Relaxed structures: Fm-3m Pt(111) on Pm-3m YAg(110)

11 cells of Pt(111) on 4 of YAg(110), with [2-31] along [001]; the film is strained by +3.2% and −3.2% in the plane and +0.1% along its normal. The learned potential PET-MAD placed the film on the substrate, for up to three pairs of terminations. DFT then relaxed up to 6 Å on each side of the interface, with the rest of the substrate held and the rest of the film rigid, and the same atoms of each slab alone.

The interface (Ag20Pt66Y20), relaxed in r2SCAN+rVV10:
106
Lattice="7.22 0 0 0 10.2106 0 0 0 38.4" pbc="T T F"
Y 0.001 5.102 7.194
Y 3.611 5.102 7.194
Y 0.001 10.208 7.194
Y 3.611 10.208 7.194
Ag 1.804 2.549 7.411
Ag 5.414 2.549 7.411
Ag 1.804 7.654 7.411
Ag 5.414 7.654 7.411
Ag 1.806 5.102 9.667
Ag 5.416 5.102 9.667
Ag 1.806 10.207 9.667
Ag 5.416 10.207 9.667
Y 3.609 2.548 9.775
Y 7.219 2.548 9.775
Y 3.609 7.653 9.775
Y 7.219 7.653 9.775
Y 0 0 12.307
Y 3.61 0 12.307
Ag 1.805 2.553 12.307
Ag 5.415 2.553 12.307
Y 0 5.105 12.307
Y 3.61 5.105 12.307
Ag 1.805 7.658 12.307
Ag 5.415 7.658 12.307
Y 7.218 2.538 14.812
Y 3.568 2.55 14.793
Y 0.028 7.664 14.777
Y 3.624 7.655 14.822
Ag 1.766 5.108 14.934
Ag 5.442 5.072 14.889
Ag 1.872 10.205 14.883
Ag 5.383 0 14.958
Ag 5.332 2.542 17.122
Ag 5.548 7.701 17.181
Ag 1.857 2.585 17.318
Ag 1.735 7.586 17.301
Y 0.112 0.028 17.537
Y 3.613 5.174 17.512
Y 7.169 5.131 17.594
Y 3.672 10.018 17.662
Pt 6.925 7.194 19.596
Pt 4.233 7.784 19.605
Pt 3.065 3.36 19.696
Pt 5.148 5.104 19.737
Pt 2.165 6.053 19.675
Pt 1.723 8.96 19.695
Pt 1.035 1.411 19.756
Pt 5.659 2.342 19.766
Pt 6.026 9.804 19.794
Pt 0.463 4.04 19.938
Pt 3.604 0.699 20.104
Pt 3.926 6.357 22.021
Pt 1.289 7.31 22.03
Pt 5.878 8.195 22.047
Pt 4.586 3.596 22.085
Pt 1.97 4.545 22.115
Pt 6.572 5.468 22.094
Pt 3.275 9.108 22.102
Pt 0.651 10.053 22.066
Pt 5.243 0.792 22.203
Pt 2.539 1.804 22.236
Pt 7.174 2.634 22.181
Pt 3.526 4.822 24.343
Pt 5.491 6.668 24.334
Pt 2.871 7.574 24.324
Pt 0.247 8.51 24.328
Pt 2.224 0.146 24.373
Pt 6.827 1.066 24.381
Pt 4.189 2.035 24.395
Pt 1.538 2.984 24.406
Pt 6.139 3.904 24.369
Pt 0.896 5.755 24.361
Pt 4.839 9.419 24.373
Pt 3.762 0.479 26.596
Pt 1.136 1.407 26.596
Pt 5.731 2.336 26.596
Pt 3.105 3.264 26.596
Pt 0.48 4.192 26.596
Pt 5.074 5.12 26.596
Pt 2.449 6.048 26.596
Pt 7.043 6.977 26.596
Pt 4.418 7.905 26.596
Pt 1.792 8.833 26.596
Pt 6.387 9.761 26.596
Pt 5.316 0.788 28.841
Pt 2.69 1.716 28.841
Pt 0.065 2.644 28.841
Pt 4.659 3.572 28.841
Pt 2.034 4.501 28.841
Pt 6.628 5.429 28.841
Pt 4.003 6.357 28.841
Pt 1.377 7.285 28.841
Pt 5.972 8.214 28.841
Pt 3.347 9.142 28.841
Pt 0.721 10.07 28.841
Pt 2.268 0.174 31.127
Pt 6.863 1.102 31.127
Pt 4.237 2.031 31.127
Pt 1.612 2.959 31.127
Pt 6.207 3.887 31.127
Pt 3.581 4.815 31.127
Pt 0.956 5.744 31.127
Pt 5.55 6.672 31.127
Pt 2.925 7.6 31.127
Pt 0.299 8.528 31.127
Pt 4.894 9.457 31.127

The strained slab of Fm-3m Pt(111) alone (Pt66), relaxed in r2SCAN+rVV10:
66
Lattice="7.22 0 0 0 10.2106 0 0 0 25.6" pbc="T T F"
Pt 3.675 0.475 7.207
Pt 1.05 1.403 7.207
Pt 5.644 2.331 7.207
Pt 3.019 3.259 7.208
Pt 0.393 4.187 7.208
Pt 4.987 5.116 7.208
Pt 2.362 6.044 7.207
Pt 6.957 6.972 7.208
Pt 4.332 7.9 7.207
Pt 1.706 8.828 7.207
Pt 6.301 9.757 7.208
Pt 5.246 0.792 9.474
Pt 2.62 1.72 9.474
Pt 7.215 2.649 9.475
Pt 4.589 3.577 9.475
Pt 1.964 4.505 9.474
Pt 6.558 5.434 9.475
Pt 3.933 6.362 9.475
Pt 1.307 7.29 9.475
Pt 5.902 8.218 9.475
Pt 3.276 9.146 9.474
Pt 0.651 10.075 9.474
Pt 2.215 0.171 11.698
Pt 6.81 1.099 11.698
Pt 4.185 2.027 11.698
Pt 1.559 2.956 11.698
Pt 6.154 3.884 11.698
Pt 3.528 4.812 11.698
Pt 0.903 5.741 11.698
Pt 5.497 6.669 11.698
Pt 2.872 7.597 11.698
Pt 0.246 8.525 11.698
Pt 4.841 9.454 11.698
Pt 3.781 0.475 13.922
Pt 1.156 1.403 13.922
Pt 5.75 2.332 13.922
Pt 3.125 3.26 13.922
Pt 0.5 4.188 13.922
Pt 5.094 5.117 13.922
Pt 2.469 6.045 13.922
Pt 7.063 6.973 13.922
Pt 4.438 7.901 13.922
Pt 1.812 8.829 13.922
Pt 6.407 9.758 13.922
Pt 5.335 0.784 16.167
Pt 2.71 1.712 16.167
Pt 0.084 2.64 16.167
Pt 4.679 3.569 16.167
Pt 2.054 4.497 16.167
Pt 6.648 5.425 16.167
Pt 4.023 6.353 16.167
Pt 1.397 7.282 16.167
Pt 5.992 8.21 16.167
Pt 3.366 9.138 16.167
Pt 0.741 10.066 16.167
Pt 2.288 0.17 18.453
Pt 6.883 1.099 18.453
Pt 4.257 2.027 18.453
Pt 1.632 2.955 18.453
Pt 6.226 3.883 18.453
Pt 3.601 4.812 18.453
Pt 0.975 5.74 18.453
Pt 5.57 6.668 18.453
Pt 2.945 7.596 18.453
Pt 0.319 8.524 18.453
Pt 4.914 9.453 18.453
